Relaxed structures: F-43m LiAlSi(110) on F-43m ZnTe(110)

1 cell of LiAlSi(110) on 1 of ZnTe(110), with [1-10] along [1-10]; the film is strained by +3.0% and +3.0% in the plane and −1.0% along its normal. The learned potential PET-MAD placed the film on the substrate, for up to three pairs of terminations. DFT then relaxed up to 6 Å on each side of the interface, with the rest of the substrate held and the rest of the film rigid, and the same atoms of each slab alone.

The strained slab of F-43m LiAlSi(110) alone (11 Al, 11 Li and 11 Si atoms), relaxed in r2SCAN+rVV10:
33
Lattice="4.303 0 0 0 6.0853 0 0 0 34.56" pbc="T T F"
Li 2.155 0.014 6.633
Si 0.004 1.611 6.924
Al 2.155 2.762 7.416
Al 0.004 0.126 8.976
Si 2.155 4.714 8.971
Li 0.004 3.223 9.089
Li 2.155 0.11 11.082
Si 0.003 1.599 11.089
Al 2.155 3.107 11.077
Al 0.003 0.084 13.146
Li 0.004 3.156 13.146
Si 2.154 4.649 13.144
Li 2.156 0.114 15.214
Si 0.002 1.606 15.212
Al 2.154 3.127 15.214
Al 0.003 0.084 17.282
Li 0.004 3.156 17.282
Si 2.154 4.649 17.28
Li 2.156 0.114 19.35
Si 0.002 1.606 19.348
Al 2.154 3.127 19.35
Al 0.003 0.084 21.418
Li 0.004 3.156 21.418
Si 2.154 4.649 21.416
Li 2.155 0.117 23.466
Si 0.004 1.596 23.453
Al 2.156 3.109 23.487
Li 0.005 3.217 25.47
Al 0.006 0.138 25.574
Si 2.156 4.716 25.561
Al 2.157 2.735 27.099
Si 0.004 1.619 27.616
Li 2.154 0.005 27.89
